Relaxed crystal structures

Mg2ZnO3 (Pnma), relaxed in r2SCAN+rVV10:
{"group": "Pnma", "cell": {"a": 5.96, "b": 4.212, "c": 8.938}, "sites": [["Mg", "4c", 0.1247, 0.25, 0.2523], ["Mg", "4c", 0.1247, 0.25, 0.9162], ["Zn", "4c", 0.1262, 0.25, 0.582], ["O", "4c", 0.8753, 0.25, 0.7487], ["O", "4c", 0.8709, 0.25, 0.415], ["O", "4c", 0.879, 0.25, 0.086]]}

Mg2ZnO3 (Pnma), relaxed in HSEsol:
{"group": "Pnma", "cell": {"a": 5.933, "b": 4.195, "c": 8.897}, "sites": [["Mg", "4c", 0.1247, 0.25, 0.252], ["Mg", "4c", 0.125, 0.25, 0.9163], ["Zn", "4c", 0.1263, 0.25, 0.5821], ["O", "4c", 0.8754, 0.25, 0.749], ["O", "4c", 0.8719, 0.25, 0.4155], ["O", "4c", 0.8783, 0.25, 0.0855]]}

MgZnI4 (Pnma), relaxed in r2SCAN+rVV10:
{"group": "Pnma", "cell": {"a": 13.341, "b": 4.18, "c": 15.452}, "sites": [["Mg", "4c", 0.1189, 0.25, 0.9431], ["Zn", "4c", 0.6319, 0.25, 0.8481], ["I", "4c", 0.2418, 0.25, 0.7867], ["I", "4c", 0.7466, 0.25, 0.9921], ["I", "4c", 0.0157, 0.25, 0.1131], ["I", "4c", 0.4836, 0.25, 0.1263]]}

BaMgZnSe3 (Cmcm), relaxed in r2SCAN+rVV10:
{"group": "Cmcm", "cell": {"a": 4.12, "b": 13.97, "c": 10.333}, "sites": [["Ba", "4c", 0, 0.2497, 0.25], ["Mg", "4a", 0, 0, 0], ["Zn", "4c", 0, 0.5334, 0.25], ["Se", "4c", 0, 0.933, 0.25], ["Se", "8f", 0, 0.3705, 0.5553]]}

LiZnScO3 (Pnma), relaxed in r2SCAN+rVV10:
{"group": "Pnma", "cell": {"a": 6.091, "b": 4.199, "c": 9.149}, "sites": [["Li", "4c", 0.1221, 0.25, 0.2473], ["Sc", "4c", 0.1343, 0.25, 0.9091], ["Zn", "4c", 0.1211, 0.25, 0.5838], ["O", "4c", 0.8737, 0.25, 0.7525], ["O", "4c", 0.8721, 0.25, 0.4268], ["O", "4c", 0.8862, 0.25, 0.078]]}

LiZnScO3 (Pnma), relaxed in r2SCAN+rVV10:
{"group": "Pnma", "cell": {"a": 6.124, "b": 4.227, "c": 9.008}, "sites": [["Sc", "4c", 0.1155, 0.25, 0.2435], ["Li", "4c", 0.1302, 0.25, 0.9122], ["Zn", "4c", 0.1412, 0.25, 0.5769], ["O", "4c", 0.8842, 0.25, 0.753], ["O", "4c", 0.8749, 0.25, 0.4133], ["O", "4c", 0.8622, 0.25, 0.0931]]}

Mg2ZnO3 (Cmc21), relaxed in r2SCAN+rVV10:
{"group": "Cmc2_1", "cell": {"a": 9.757, "b": 5.631, "c": 5.115}, "sites": [["Zn", "4a", 0, 0.332, 0], ["Mg", "8b", 0.1664, 0.8321, 0.0019], ["O", "4a", 0, 0.3323, 0.3895], ["O", "8b", 0.168, 0.8356, 0.3873]]}
